Relaxed point defects in SrZrN2 (R-3m)

Each is one defect in a periodic cell, named by the atoms that it adds and removes. Nearby atoms may have rearranged, and its site needn't be the most stable one. Unless it was free, the lattice is the bulk crystal's, which may come from another functional.

One N vacancy (N31Sr16Zr16, charge +1), loosely relaxed in r2SCAN:
63
Lattice="6.7457 -3.8946 -5.917 0 7.7892 -5.917 6.7457 3.8946 5.917" pbc="T T T"
Sr 6.747 3.905 -11.791
N 6.748 1.982 -9.996
N 5.057 4.854 -10.028
N 8.432 4.856 -10.025
Zr 3.39 5.824 -8.886
Sr 6.748 1.921 -5.889
Sr 5.044 4.886 -5.899
Sr 8.453 4.885 -5.902
N 6.748 -0.026 -4.187
N 5.05 2.906 -4.158
N 8.44 2.906 -4.161
N 3.376 5.875 -4.161
N 10.117 5.87 -4.157
N 3.374 0.003 -4.133
N 10.124 0 -4.134
N 1.679 2.915 -4.15
N 11.811 2.912 -4.149
N 6.748 5.864 -4.145
N 5.05 8.769 -4.143
N 8.439 8.766 -4.141
Zr 6.753 -1.787 -3.019
Zr 5.023 0.998 -2.955
Zr 8.469 1.003 -2.953
Zr 0.006 3.894 -2.962
Zr 1.8 6.736 -3.034
Zr 11.697 6.733 -3.039
Zr 5.087 6.824 -2.965
Zr 8.407 6.823 -2.966
Zr 3.373 9.724 -2.972
Zr 3.383 3.855 -2.948
Zr 6.752 3.893 -2.941
Zr 10.119 3.858 -2.947
N 5.091 -0.96 -1.784
N 8.398 -0.956 -1.785
N 3.396 1.965 -1.785
N 6.749 1.964 -1.783
N 10.1 1.963 -1.784
N 1.704 4.866 -1.797
N 5.067 4.859 -1.793
N 8.423 4.858 -1.79
N 11.783 4.863 -1.798
N 3.381 7.789 -1.751
N 6.747 7.797 -1.775
N 10.115 7.794 -1.751
Sr 3.378 0.013 -0.018
Sr 6.746 0.022 -0.009
Sr 10.114 0.011 -0.017
Sr 1.699 2.916 -0.018
Sr 5.07 2.929 0.01
Sr 8.431 2.929 0.012
Sr 11.798 2.915 -0.017
Sr 3.378 5.843 -0.017
Sr 6.748 5.838 0.005
Sr 10.118 5.847 -0.018
Sr 5.073 8.749 -0.034
Sr 8.422 8.75 -0.033
N 6.749 3.904 1.78
Zr 5.076 4.855 2.949
Zr 8.415 4.852 2.949
Zr 6.751 1.958 2.973
N 8.421 2.927 4.148
N 5.064 2.925 4.15
N 6.747 5.845 4.156

One N vacancy (N31Sr16Zr16, charge +2, atomic moments summing to 0.3 μB), loosely relaxed in r2SCAN:
63
Lattice="6.7457 -3.8946 -5.917 0 7.7892 -5.917 6.7457 3.8946 5.917" pbc="T T T"
Sr 6.745 3.9 -11.781
N 6.748 1.981 -10.001
N 5.07 4.858 -10.013
N 8.416 4.856 -10.009
Zr 3.391 5.827 -8.882
Sr 6.746 1.903 -5.876
Sr 5.037 4.889 -5.881
Sr 8.464 4.89 -5.88
N 6.748 -0.025 -4.183
N 5.055 2.916 -4.171
N 8.436 2.914 -4.172
N 3.366 5.857 -4.176
N 6.749 5.869 -4.162
N 10.132 5.857 -4.172
N 3.374 0.003 -4.131
N 10.126 0 -4.132
N 1.678 2.927 -4.136
N 11.812 2.925 -4.137
N 5.052 8.767 -4.135
N 8.439 8.767 -4.137
Zr 1.836 6.722 -3.053
Zr 11.661 6.724 -3.052
Zr 6.751 -1.763 -3.041
Zr 5.011 1.011 -2.956
Zr 8.479 1.011 -2.955
Zr 0.005 3.901 -2.964
Zr 5.107 6.828 -2.956
Zr 8.385 6.829 -2.96
Zr 3.366 9.724 -2.967
Zr 3.387 3.841 -2.943
Zr 10.115 3.842 -2.943
Zr 6.751 3.888 -2.929
N 5.093 -0.959 -1.788
N 8.395 -0.956 -1.788
N 3.399 1.96 -1.78
N 6.749 1.97 -1.794
N 10.097 1.958 -1.782
N 1.718 4.885 -1.789
N 5.069 4.861 -1.795
N 8.42 4.863 -1.795
N 11.769 4.886 -1.79
N 3.364 7.767 -1.776
N 6.748 7.777 -1.783
N 10.134 7.771 -1.774
Sr 3.376 0.016 -0.023
Sr 6.745 0.028 -0.014
Sr 10.115 0.015 -0.024
Sr 1.711 2.914 -0.024
Sr 5.075 2.928 0.018
Sr 8.427 2.928 0.017
Sr 11.786 2.915 -0.027
Sr 3.392 5.835 -0.012
Sr 6.747 5.832 0.011
Sr 10.101 5.838 -0.012
Sr 5.074 8.748 -0.035
Sr 8.421 8.749 -0.035
N 6.75 3.903 1.79
Zr 6.753 1.966 2.963
Zr 5.081 4.856 2.956
Zr 8.413 4.855 2.957
N 5.063 2.925 4.15
N 8.425 2.928 4.152
N 6.748 5.851 4.155

One Zr vacancy (N32Sr16Zr15, charge -4), loosely relaxed in r2SCAN:
63
Lattice="6.7457 -3.8946 -5.917 0 7.7892 -5.917 6.7457 3.8946 5.917" pbc="T T T"
N 6.745 1.943 -10.095
N 5.056 4.868 -10.095
N 8.438 4.862 -10.096
Zr 5.053 2.913 -8.853
N 6.744 3.892 -7.698
Sr 1.707 4.836 -5.92
Sr 3.412 7.785 -5.916
Sr 6.746 7.787 -5.918
Sr 10.081 7.787 -5.918
Sr 6.748 2.01 -5.844
Sr 5.114 4.838 -5.847
Sr 8.374 4.835 -5.837
N 6.745 0.017 -4.183
N 10.179 -0.029 -4.152
N 4.866 2.805 -4.205
N 8.63 2.801 -4.204
N 1.642 2.889 -4.152
N 11.851 2.888 -4.15
N 3.391 5.825 -4.177
N 10.102 5.829 -4.183
N 6.744 6.073 -4.2
N 5.068 8.83 -4.151
N 8.426 8.826 -4.151
N 3.316 -0.028 -4.15
Zr 11.788 0.977 -2.981
Zr 5.11 1.079 -2.961
Zr 8.37 1.069 -2.963
Zr 3.482 3.886 -2.96
Zr 10.008 3.893 -2.965
Zr 5.124 6.708 -2.956
Zr 8.38 6.706 -2.955
Zr 3.372 9.733 -2.962
Zr 6.746 -1.93 -2.935
Zr 1.702 6.811 -2.935
N 5.065 -1.039 -1.772
N 8.425 -1.037 -1.77
N 1.64 4.895 -1.771
N 11.853 4.9 -1.771
N 3.312 7.819 -1.769
N 10.172 7.814 -1.773
N 6.747 1.71 -1.722
N 3.391 1.954 -1.734
N 10.103 1.956 -1.742
N 4.866 4.982 -1.719
N 8.626 4.98 -1.717
N 6.748 7.771 -1.738
Sr 8.376 2.947 -0.077
Sr 5.118 2.952 -0.083
Sr 6.745 5.778 -0.077
Sr 1.706 2.95 0
Sr 11.785 2.951 -0.002
Sr 3.373 5.838 -0.005
Sr 10.119 5.839 -0.003
Sr 5.04 8.73 -0.004
N 6.75 3.897 1.777
Zr 6.744 1.931 2.929
Zr 8.44 4.87 2.933
Zr 10.116 1.945 2.954
Zr 6.746 7.788 2.955
N 5.053 2.921 4.174
N 8.438 2.924 4.175
N 6.746 5.846 4.174
Sr 6.744 3.893 5.914

One Zr vacancy (N32Sr16Zr15, charge -3, atomic moments summing to 0.7 μB), loosely relaxed in r2SCAN:
63
Lattice="6.7457 -3.8946 -5.917 0 7.7892 -5.917 6.7457 3.8946 5.917" pbc="T T T"
N 6.746 1.947 -10.087
N 5.058 4.867 -10.093
N 8.434 4.86 -10.087
Zr 5.06 2.915 -8.864
N 6.749 3.884 -7.696
Sr 5.104 4.835 -5.859
Sr 8.387 4.835 -5.851
Sr 10.087 7.783 -5.918
Sr 6.746 2.005 -5.839
N 6.752 0.008 -4.178
N 4.87 2.783 -4.201
N 8.627 2.787 -4.197
N 3.388 5.832 -4.187
N 10.105 5.827 -4.178
N 6.749 6.078 -4.228
N 8.43 8.823 -4.153
N 3.328 -0.025 -4.144
N 10.163 -0.026 -4.146
N 1.648 2.893 -4.145
N 11.843 2.898 -4.145
N 5.067 8.823 -4.15
Zr 5.077 1.041 -2.983
Zr 8.416 1.044 -2.982
Zr 3.452 3.906 -2.96
Zr 10.036 3.883 -2.964
Zr 6.747 9.718 -2.975
Zr 10.119 9.733 -2.961
Zr 6.74 -1.928 -2.945
Zr 5.072 6.736 -2.94
Zr 8.419 6.743 -2.941
Zr 1.692 6.81 -2.946
N 5.062 -1.037 -1.766
N 8.427 -1.035 -1.769
N 1.647 4.885 -1.773
N 11.846 4.895 -1.775
N 3.329 7.813 -1.774
N 10.161 7.81 -1.774
N 6.741 1.708 -1.693
N 3.393 1.961 -1.747
N 10.104 1.954 -1.739
N 4.866 4.999 -1.723
N 8.621 5.003 -1.719
N 6.742 7.776 -1.749
Sr 8.388 2.949 -0.063
Sr 5.106 2.951 -0.068
Sr 6.745 5.783 -0.08
Sr 3.405 0.005 -0.002
Sr 6.746 -0.001 -0.002
Sr 1.703 2.941 -0.006
Sr 11.79 2.952 -0.005
Sr 3.372 5.84 -0.002
Sr 10.119 5.839 -0.001
Sr 5.047 8.734 0.001
Sr 8.443 8.729 0.001
N 6.746 3.904 1.775
Zr 5.056 4.869 2.944
Zr 8.431 4.868 2.946
Zr 3.372 1.945 2.956
Zr 6.747 7.787 2.957
N 5.056 2.923 4.168
N 8.437 2.922 4.173
N 6.744 5.841 4.168
Sr 6.746 3.892 5.914

One interstitial N atom (N33Sr16Zr16, charge +1, atomic moments summing to 1.4 μB), loosely relaxed in r2SCAN:
65
Lattice="6.7457 -3.8946 -5.917 0 7.7892 -5.917 6.7457 3.8946 5.917" pbc="T T T"
N 6.729 1.987 -10.073
N 5.006 4.889 -10.067
N 8.28 4.841 -10.029
Zr 8.359 2.962 -8.894
Zr 3.418 5.799 -8.898
Zr 9.988 5.896 -8.702
N 6.732 3.853 -7.671
Sr 3.27 7.641 -6.05
Sr 5.074 -0.952 -5.936
Sr 6.737 1.905 -5.935
Sr 10.064 1.992 -5.911
Sr 5.067 4.84 -5.926
Sr 8.397 4.866 -5.884
Sr 10.104 7.805 -5.881
N 3.378 0.033 -4.151
N 1.656 2.939 -4.155
N 5.056 2.904 -4.155
N 8.383 2.948 -4.152
N 11.787 2.915 -4.153
N 5.256 8.646 -4.203
N 6.751 -0.02 -4.141
N 10.062 0.16 -4.117
N 3.391 5.822 -4.142
N 10.118 5.826 -4.148
N 6.719 5.862 -4.137
N 8.414 8.776 -4.146
Zr 6.704 -1.923 -2.997
Zr 5.002 1.007 -2.998
Zr 8.419 1.004 -2.989
Zr 11.722 1.008 -2.975
Zr 6.79 3.849 -2.991
Zr 3.326 3.915 -2.978
Zr 10.129 3.943 -2.955
Zr 8.382 6.844 -2.951
Zr 11.802 6.791 -2.951
Zr 0.014 3.867 -2.931
Zr 5.058 6.671 -2.915
N 5.021 -0.994 -1.776
N 8.389 -0.956 -1.76
N 3.374 1.94 -1.818
N 10.127 1.948 -1.754
N 6.746 2.003 -1.771
N 1.675 4.836 -1.779
N 5.011 4.924 -1.784
N 8.422 4.874 -1.784
N 11.768 4.884 -1.787
N 6.75 7.773 -1.776
N 10.102 7.818 -1.776
N 3.354 7.857 -1.802
Sr 6.76 -0.002 -0.091
Sr 5.132 3.083 -0.142
Sr 13.428 0.037 0.005
Sr 1.795 2.859 0.047
Sr 8.462 2.936 -0.01
Sr 6.746 5.856 0.016
Sr 10.104 5.855 -0.015
Sr 5.063 8.76 -0.011
Sr 8.411 8.754 0.014
N 4.208 1.469 1.27
N 6.77 3.877 1.778
Zr 8.418 4.898 2.941
Zr 6.86 2.042 2.994
N 5.005 2.897 4.102
N 8.36 2.938 4.131
N 6.758 5.884 4.143

One interstitial N atom (N33Sr16Zr16, charge +3), loosely relaxed in r2SCAN:
65
Lattice="6.7457 -3.8946 -5.917 0 7.7892 -5.917 6.7457 3.8946 5.917" pbc="T T T"
N 6.747 1.925 -10.038
N 5.105 4.866 -10.049
N 8.387 4.864 -10.049
N 6.75 3.866 -7.698
N 6.747 4.926 -7.147
Sr 6.743 7.648 -5.982
Sr 6.746 1.924 -5.856
Sr 4.841 4.856 -5.749
Sr 8.652 4.86 -5.75
N 6.746 0.03 -4.231
N 10.131 -0.037 -4.151
N 5.023 2.892 -4.151
N 8.467 2.892 -4.151
N 3.361 -0.038 -4.149
N 1.694 2.912 -4.135
N 11.794 2.913 -4.136
N 6.745 5.805 -4.126
N 3.35 5.869 -4.145
N 10.144 5.868 -4.144
N 5.081 8.731 -4.141
N 8.41 8.728 -4.141
Zr 6.747 -1.761 -3.207
Zr 1.836 6.708 -3.052
Zr 11.655 6.709 -3.051
Zr 5.032 1.02 -2.967
Zr 8.46 1.019 -2.966
Zr 6.746 9.701 -2.996
Zr 3.358 3.809 -2.929
Zr 10.134 3.808 -2.929
Zr 6.748 3.917 -2.909
Zr 5.094 6.82 -2.939
Zr 8.396 6.82 -2.94
N 5.028 -0.97 -1.831
N 8.463 -0.965 -1.832
N 6.746 1.907 -1.806
N 3.395 1.958 -1.788
N 10.098 1.958 -1.788
N 5.079 4.839 -1.784
N 8.411 4.84 -1.783
N 1.69 4.878 -1.791
N 11.798 4.878 -1.79
N 3.361 7.73 -1.789
N 10.131 7.728 -1.788
N 6.747 7.772 -1.782
Sr 1.711 2.914 -0.062
Sr 11.781 2.916 -0.062
Sr 3.372 0.03 -0.031
Sr 10.118 0.03 -0.029
Sr 5.093 2.882 0.01
Sr 8.401 2.88 0.01
Sr 3.404 5.792 -0.011
Sr 6.745 5.816 0.014
Sr 10.086 5.792 -0.009
Sr 5.097 8.733 -0.031
Sr 8.395 8.735 -0.031
Sr 6.745 11.647 -0.015
N 6.747 3.891 1.785
Zr 3.379 1.966 2.94
Zr 10.113 1.965 2.942
Zr 5.094 4.825 2.947
Zr 8.396 4.827 2.947
Zr 6.745 7.793 2.936
N 5.037 2.9 4.14
N 8.452 2.9 4.139
N 6.745 5.807 4.131

One interstitial N atom (N33Sr16Zr16, charge -1), loosely relaxed in r2SCAN:
65
Lattice="6.7457 -3.8946 -5.917 0 7.7892 -5.917 6.7457 3.8946 5.917" pbc="T T T"
N 6.808 1.814 -10.168
N 8.525 4.916 -10.162
N 5.114 4.819 -10.038
Zr 5.025 2.982 -8.822
Zr 6.748 5.82 -8.838
N 7.117 3.67 -7.958
N 6.209 4.254 -7.204
Sr 6.748 2.028 -5.951
Sr 5.083 -0.984 -5.93
Sr 8.405 -0.938 -5.913
Sr 3.408 1.956 -5.916
Sr 8.387 4.817 -5.95
Sr 11.775 4.896 -5.913
Sr 6.745 7.733 -5.926
Sr 0.022 7.767 -5.902
Sr 4.808 5.016 -5.767
N 3.395 -0.037 -4.187
N 1.715 2.868 -4.156
N 5.097 8.73 -4.155
N 8.419 8.796 -4.183
N 6.746 -0.006 -4.139
N 10.14 -0.008 -4.148
N 5.064 2.945 -4.128
N 8.463 2.886 -4.143
N 11.789 2.952 -4.148
N 3.412 5.838 -4.075
N 6.745 5.824 -4.113
N 10.118 5.875 -4.138
Zr 1.816 6.707 -3.053
Zr 10.084 -1.954 -2.991
Zr 5.07 0.939 -2.967
Zr 8.412 1.006 -2.97
Zr 6.709 3.928 -2.965
Zr 10.135 3.863 -2.961
Zr 13.48 3.95 -3.004
Zr 8.461 6.769 -2.966
Zr 6.756 9.699 -2.969
Zr 3.389 3.839 -2.926
Zr 5.081 6.855 -2.93
N 8.427 -1.037 -1.773
N 4.986 -0.87 -1.804
N 6.771 1.913 -1.776
N 3.356 1.956 -1.776
N 10.111 1.967 -1.766
N 1.734 4.822 -1.802
N 8.442 4.886 -1.773
N 11.841 4.88 -1.77
N 3.447 7.775 -1.779
N 6.729 7.827 -1.77
N 10.033 7.759 -1.793
N 5.097 4.821 -1.735
Sr 8.417 8.719 -0.051
Sr 3.368 0.042 -0.033
Sr 10.115 0.001 0
Sr 5.066 2.888 0.005
Sr 8.419 2.937 -0.009
Sr 3.388 5.832 -0.008
Sr 6.745 5.859 0.002
N 6.732 3.918 1.76
Zr 10.076 2.006 2.948
Zr 5.073 4.816 2.963
Zr 8.392 4.916 2.957
N 8.453 2.884 4.135
N 5.063 2.953 4.135
N 6.768 5.796 4.138

One interstitial N atom (N33Sr16Zr16, charge +2, atomic moments summing to 0.7 μB), loosely relaxed in r2SCAN:
65
Lattice="6.7457 -3.8946 -5.917 0 7.7892 -5.917 6.7457 3.8946 5.917" pbc="T T T"
N 6.749 1.916 -10.059
N 5.104 4.869 -10.056
N 8.391 4.869 -10.057
N 6.745 3.749 -7.622
N 6.746 4.895 -7.209
Sr 6.745 7.643 -5.986
Sr 6.746 1.896 -5.847
Sr 4.874 4.859 -5.761
Sr 8.618 4.864 -5.76
N 3.359 -0.032 -4.165
N 6.746 0.009 -4.2
N 10.137 -0.029 -4.166
N 5.027 2.908 -4.151
N 8.465 2.909 -4.153
N 1.695 2.91 -4.145
N 11.795 2.915 -4.146
N 6.745 5.833 -4.108
N 3.339 5.874 -4.144
N 10.155 5.875 -4.142
N 5.087 8.735 -4.141
N 8.408 8.733 -4.142
Zr 6.748 -1.813 -3.189
Zr 3.376 -1.919 -2.962
Zr 10.113 -1.921 -2.964
Zr 5.036 0.977 -2.955
Zr 8.454 0.977 -2.956
Zr 1.826 6.716 -3.042
Zr 11.664 6.719 -3.041
Zr 6.747 9.7 -2.998
Zr 3.37 3.801 -2.937
Zr 10.122 3.801 -2.936
Zr 6.748 3.909 -2.926
Zr 5.088 6.816 -2.943
Zr 8.4 6.817 -2.944
N 4.986 -0.919 -1.817
N 8.508 -0.914 -1.817
N 6.745 1.921 -1.806
N 3.383 1.964 -1.788
N 10.108 1.963 -1.789
N 5.074 4.844 -1.781
N 8.415 4.846 -1.778
N 1.687 4.879 -1.793
N 11.802 4.876 -1.792
N 3.353 7.748 -1.787
N 10.137 7.745 -1.787
N 6.745 7.777 -1.779
Sr 1.711 2.915 -0.06
Sr 11.782 2.915 -0.061
Sr 3.372 0.036 -0.027
Sr 10.12 0.036 -0.026
Sr 5.089 2.875 0.007
Sr 8.403 2.875 0.007
Sr 3.388 5.795 -0.014
Sr 6.744 5.818 0.01
Sr 10.103 5.795 -0.012
Sr 5.085 8.734 -0.033
Sr 8.406 8.733 -0.034
Sr 6.745 11.639 -0.018
N 6.747 3.896 1.776
Zr 5.094 4.834 2.94
Zr 8.395 4.835 2.941
Zr 6.745 7.805 2.935
N 5.04 2.908 4.136
N 8.45 2.907 4.137
N 6.746 5.808 4.134

One interstitial Zr atom (N32Sr16Zr17, charge +4), loosely relaxed in r2SCAN:
65
Lattice="6.7457 -3.8946 -5.917 0 7.7892 -5.917 6.7457 3.8946 5.917" pbc="T T T"
N 6.768 1.933 -10.072
N 5.06 4.892 -10.069
N 8.375 4.833 -10.033
Zr 6.78 0.098 -8.861
Zr 8.363 2.842 -8.857
Zr 5.059 2.917 -8.855
Zr 3.475 5.824 -8.862
Zr 6.642 5.825 -8.862
Zr 9.709 5.609 -8.68
N 6.715 3.875 -7.71
Sr 8.437 -0.981 -5.896
Sr 6.743 1.949 -5.931
Sr 10.122 1.944 -5.897
Sr 5.06 4.865 -5.936
Sr 6.745 7.799 -5.897
Sr 5.059 -0.898 -5.848
Sr 1.754 4.832 -5.849
Sr 8.366 4.833 -5.848
N 10.085 0.007 -4.208
N 5.06 2.92 -4.16
N 10.099 5.827 -4.154
N 5.058 8.72 -4.202
N 3.37 0.018 -4.129
N 6.747 0.019 -4.131
N 1.702 2.908 -4.125
N 8.416 2.908 -4.125
N 11.804 2.981 -4.121
N 3.394 5.831 -4.129
N 6.726 5.831 -4.127
N 8.488 8.727 -4.119
Zr 1.752 1.013 -2.975
Zr 5.059 0.956 -3.039
Zr 8.364 1.012 -2.975
Zr 3.353 3.913 -3.044
Zr 6.766 3.914 -3.043
Zr 5.057 6.742 -2.976
Zr 10.083 3.993 -2.942
Zr 8.501 6.736 -2.941
Zr 11.806 1.448 -2.759
Zr 7.157 9.504 -2.761
N 5.058 -0.991 -1.788
N 3.344 1.925 -1.835
N 6.773 1.923 -1.833
N 1.674 4.873 -1.788
N 5.057 4.907 -1.832
N 8.443 4.873 -1.787
N 11.804 4.903 -1.792
N 10.151 7.767 -1.794
N 8.368 -1.013 -1.73
N 10.121 2.022 -1.733
N 3.301 7.755 -1.732
N 6.819 7.755 -1.732
Sr 5.057 2.926 -0.514
Sr 3.372 0.012 0.018
Sr 10.123 -0.005 -0.011
Sr 8.427 2.914 0.021
Sr 6.74 5.84 0.019
Sr 10.121 5.843 -0.013
Sr 5.06 8.766 -0.013
N 6.782 3.906 1.708
Zr 5.061 2.918 2.131
N 5.061 2.918 4.129
N 8.498 2.88 4.19
N 6.742 5.92 4.186
Sr 6.743 3.893 5.904

N in place of one Sr atom (N33Sr15Zr16, charge +1), loosely relaxed in r2SCAN:
64
Lattice="6.7457 -3.8946 -5.917 0 7.7892 -5.917 6.7457 3.8946 5.917" pbc="T T T"
N 6.061 4.303 -10.917
N 5.208 4.755 -10.252
N 6.754 1.909 -9.955
N 8.472 4.898 -9.948
Zr 8.413 2.936 -8.864
N 6.75 3.891 -7.715
Sr 5.054 4.883 -5.968
Sr 6.785 1.932 -5.891
Sr 8.472 4.854 -5.892
Sr 1.616 4.999 -5.917
Sr 3.224 7.791 -5.912
N 3.423 -0.04 -4.205
N 10.131 0.001 -4.168
N 1.685 2.937 -4.18
N 5.071 2.908 -4.168
N 8.466 2.907 -4.154
N 11.812 2.923 -4.165
N 3.373 5.843 -4.16
N 6.766 5.838 -4.167
N 8.496 8.745 -4.21
N 5.051 8.762 -4.179
N 6.806 -0.052 -4.139
N 10.193 5.827 -4.139
Zr 5.048 0.96 -2.972
Zr 8.444 1.025 -2.998
Zr 0.067 3.836 -2.995
Zr 3.383 3.91 -2.981
Zr 6.732 3.914 -2.972
Zr 10.091 3.863 -2.997
Zr 5.055 6.813 -2.976
Zr 8.452 6.85 -2.968
Zr 6.959 -1.842 -2.842
Zr 11.822 6.592 -2.841
N 5.062 -1.002 -1.832
N 3.374 1.909 -1.802
N 6.76 1.943 -1.806
N 10.145 1.936 -1.779
N 1.72 4.839 -1.771
N 5.076 4.865 -1.811
N 8.441 4.866 -1.808
N 3.427 7.783 -1.77
N 6.779 7.813 -1.805
N 10.15 7.799 -1.825
N 8.423 -0.95 -1.721
N 11.784 4.872 -1.72
Sr 10.134 -0.047 -0.128
Sr 11.859 2.936 -0.125
Sr 6.717 0.025 0.024
Sr 1.643 2.803 -0.01
Sr 5.053 2.92 -0.045
Sr 8.436 2.928 -0.02
Sr 3.402 5.831 -0.032
Sr 6.746 5.86 -0.041
Sr 10.082 5.864 0.024
Sr 5.148 8.878 -0.006
N 6.754 3.894 1.763
Zr 3.464 1.925 2.92
Zr 5.065 4.864 2.921
Zr 6.722 1.985 2.965
Zr 9.999 2.027 2.997
Zr 8.389 4.881 2.967
N 5.034 2.889 4.041
N 8.482 2.893 4.031
N 6.774 5.893 4.035

N in place of one Sr atom (N33Sr15Zr16, charge +3), loosely relaxed in r2SCAN:
64
Lattice="6.7457 -3.8946 -5.917 0 7.7892 -5.917 6.7457 3.8946 5.917" pbc="T T T"
N 6.737 2.584 -10.78
N 5.017 4.932 -9.973
N 8.506 4.93 -9.978
Zr 6.661 5.778 -8.896
N 6.731 3.863 -7.774
Sr 6.724 1.919 -5.966
Sr 3.386 1.898 -5.888
Sr 5.047 4.863 -5.886
Sr 8.368 4.873 -5.904
N 12.998 6.903 -5.86
Sr 3.236 7.772 -5.928
Sr 10.096 7.837 -5.832
N 3.382 -0.003 -4.162
N 11.824 2.86 -4.179
N 1.679 2.995 -4.199
N 10.119 5.869 -4.179
N 8.387 8.76 -4.164
N 6.762 -0.003 -4.136
N 10.151 -0.013 -4.072
N 5.061 2.917 -4.141
N 8.441 2.931 -4.148
N 3.362 5.897 -4.143
N 6.722 5.865 -4.122
N 5.071 8.828 -4.019
Zr 11.794 1.131 -3.05
Zr 9.959 -1.989 -3.027
Zr 3.415 -1.882 -2.963
Zr 8.417 0.932 -2.961
Zr 5.068 0.972 -2.964
Zr 6.699 3.821 -2.961
Zr 3.339 3.851 -2.962
Zr 8.383 6.736 -2.961
Zr 5.074 6.773 -2.981
Zr 6.908 9.633 -3.035
Zr 0.043 3.748 -2.9
Zr 10.061 3.897 -2.94
Zr 1.818 6.881 -2.877
Zr 11.629 6.895 -2.876
N 11.851 4.913 -1.893
N 5.049 -0.965 -1.758
N 3.352 1.963 -1.778
N 6.734 1.953 -1.775
N 10.171 1.972 -1.78
N 1.65 4.897 -1.846
N 5.059 4.878 -1.772
N 8.455 4.863 -1.797
N 10.125 7.751 -1.76
N 8.512 -0.933 -1.714
N 3.306 7.774 -1.744
N 6.77 7.8 -1.747
N 5.675 11.043 -0.945
Sr 8.483 8.761 -0.088
Sr 6.699 -0.017 -0.042
Sr 1.601 2.776 -0.006
Sr 11.862 2.789 0
Sr 5.038 2.886 0.041
Sr 8.432 2.911 -0.04
Sr 3.314 5.731 -0.007
Sr 6.775 5.79 -0.022
Sr 4.94 8.562 -0.003
N 6.718 3.869 1.858
Zr 8.425 4.766 2.967
N 6.756 5.948 4.048
N 8.508 2.912 4.054

N in place of one Sr atom (N33Sr15Zr16, charge -1, atomic moments summing to 1.3 μB), loosely relaxed in r2SCAN:
64
Lattice="6.7457 -3.8946 -5.917 0 7.7892 -5.917 6.7457 3.8946 5.917" pbc="T T T"
N 6.774 1.857 -10.052
N 8.479 4.877 -9.946
N 5.011 4.999 -9.93
Zr 6.675 5.807 -8.894
N 6.727 3.908 -7.704
Sr 6.771 1.934 -5.951
Sr 8.319 -1.146 -5.914
Sr 3.365 1.95 -5.908
Sr 5.027 4.895 -5.904
Sr 8.424 4.927 -5.902
Sr 10.423 7.777 -5.923
N 13.085 6.671 -4.934
N 3.364 0.017 -4.188
N 10.043 -0.019 -4.199
N 5.085 2.929 -4.165
N 11.822 2.913 -4.185
N 1.697 2.996 -4.19
N 8.458 2.966 -4.169
N 3.343 5.898 -4.155
N 6.723 5.87 -4.161
N 8.493 8.727 -4.182
N 5.082 8.768 -4.195
N 6.729 -0.001 -4.149
N 10.121 5.875 -4.137
Zr 10.107 -1.877 -2.993
Zr 8.46 0.931 -2.964
Zr 5.083 0.968 -2.975
Zr 3.3 3.886 -2.966
Zr 6.729 3.873 -2.973
Zr 10.09 3.895 -2.963
Zr 5.103 6.799 -2.995
Zr 8.439 6.854 -2.999
Zr 1.82 6.941 -2.911
Zr 11.718 6.88 -2.921
N 3.334 1.96 -1.794
N 6.724 1.969 -1.8
N 10.145 1.957 -1.798
N 1.7 4.823 -1.771
N 5.086 4.895 -1.795
N 8.453 4.856 -1.784
N 11.816 4.907 -1.782
N 6.734 7.811 -1.793
N 10.098 7.784 -1.767
N 5.071 -0.919 -1.728
N 8.511 -0.892 -1.746
N 3.346 7.771 -1.742
Sr 5.029 8.755 -0.08
Sr 8.364 8.915 -0.077
Sr 3.254 0.023 -0.011
Sr 6.786 0.025 -0.024
Sr 11.849 2.841 -0.003
Sr 5.027 2.921 -0.037
Sr 8.444 2.88 -0.033
Sr 3.373 5.8 0.005
Sr 6.777 5.85 -0.032
N 6.744 3.902 1.731
Zr 6.673 1.995 2.942
Zr 10.077 1.975 2.927
Zr 8.442 4.798 2.966
Zr 5.12 4.882 2.956
Zr 6.746 7.7 2.977
N 5.038 2.896 3.979
N 8.471 2.951 4.031
N 6.708 5.891 4.036

N in place of one Sr atom (N33Sr15Zr16, charge -3), loosely relaxed in r2SCAN:
64
Lattice="6.7457 -3.8946 -5.917 0 7.7892 -5.917 6.7457 3.8946 5.917" pbc="T T T"
N 5.905 4.506 -10.612
N 6.821 1.828 -9.959
N 8.614 4.808 -9.971
N 4.816 5.014 -9.939
Zr 5.185 2.908 -8.978
Zr 6.726 5.78 -8.96
N 6.732 3.911 -7.698
Sr 5.036 4.861 -5.954
Sr 3.409 1.948 -5.95
Sr 6.791 1.913 -5.938
Sr 8.473 4.89 -5.935
Sr 1.61 5.028 -5.932
N 3.364 0.024 -4.19
N 6.741 -0.048 -4.162
N 10.045 -0.039 -4.21
N 5.101 2.902 -4.167
N 8.471 2.936 -4.183
N 11.813 2.924 -4.206
N 1.748 2.97 -4.194
N 6.733 5.826 -4.175
N 10.194 5.875 -4.183
N 5.089 8.735 -4.203
N 8.44 8.721 -4.182
N 3.374 5.848 -4.145
Zr 8.485 0.904 -3
Zr 5.07 0.966 -2.961
Zr 0.035 3.897 -2.964
Zr 3.321 3.866 -2.972
Zr 6.758 3.895 -2.982
Zr 10.138 3.881 -3.002
Zr 5.104 6.803 -2.978
Zr 1.747 6.862 -3.021
Zr 8.495 6.877 -2.962
N 8.483 -0.945 -1.781
N 3.363 1.928 -1.793
N 6.74 1.944 -1.796
N 10.156 1.938 -1.818
N 8.475 4.842 -1.797
N 5.12 4.873 -1.784
N 11.845 4.871 -1.785
N 6.753 7.8 -1.797
N 5.036 -0.92 -1.714
N 1.733 4.764 -1.726
N 3.412 7.772 -1.726
N 10.002 7.809 -1.703
Sr 3.281 -0.014 -0.021
Sr 6.78 -0.013 -0.03
Sr 10.33 0.017 -0.031
Sr 1.553 2.662 -0.004
Sr 11.869 2.805 -0.018
Sr 5.027 2.909 -0.031
Sr 8.465 2.888 -0.037
Sr 3.398 5.806 -0.028
Sr 6.792 5.874 -0.031
Sr 5.175 8.905 -0.033
N 6.756 3.886 1.688
Zr 3.391 1.946 2.937
Zr 6.715 1.982 2.937
Zr 8.433 4.815 2.942
Zr 10.074 1.973 2.979
Zr 5.161 4.882 2.96
N 5.07 2.893 3.99
N 8.425 2.955 4.04
N 6.737 5.831 3.988
